Relaxed crystal structures

ThCr2Ge2C (P4/mmm), relaxed in r2SCAN:
{"group": "P4/mmm", "cell": {"a": 4.08, "c": 5.553}, "sites": [["Th", "1a", 0, 0, 0], ["Cr", "2e", 0, 0.5, 0.5], ["Ge", "2h", 0.5, 0.5, 0.2235], ["C", "1b", 0, 0, 0.5]]}

V2C (P-3m1), relaxed in PBEsol:
{"group": "P-3m1", "cell": {"a": 2.859, "c": 4.479}, "sites": [["V", "2d", "1/3", "2/3", 0.2538], ["C", "1a", 0, 0, 0]]}

Ta2C (P-3m1), relaxed in PBEsol:
{"group": "P-3m1", "cell": {"a": 3.095, "c": 4.922}, "sites": [["Ta", "2d", "1/3", "2/3", 0.2529], ["C", "1a", 0, 0, 0]]}

NbV3C2 (Imma), relaxed in r2SCAN:
{"group": "Imma", "cell": {"a": 6.059, "b": 6.679, "c": 7.033}, "sites": [["Nb", "4e", 0, 0.25, 0.037], ["V", "4e", 0, 0.25, 0.4472], ["V", "8g", 0.25, 0.5493, 0.25], ["C", "4c", 0.25, 0.25, 0.25], ["C", "4e", 0, 0.25, 0.7302]]}

SrRu2Ga2C (P4/mmm), relaxed in r2SCAN:
{"group": "P4/mmm", "cell": {"a": 4.1, "c": 5.77}, "sites": [["Sr", "1a", 0, 0, 0], ["Ru", "2e", 0, 0.5, 0.5], ["Ga", "2h", 0.5, 0.5, 0.2282], ["C", "1b", 0, 0, 0.5]]}
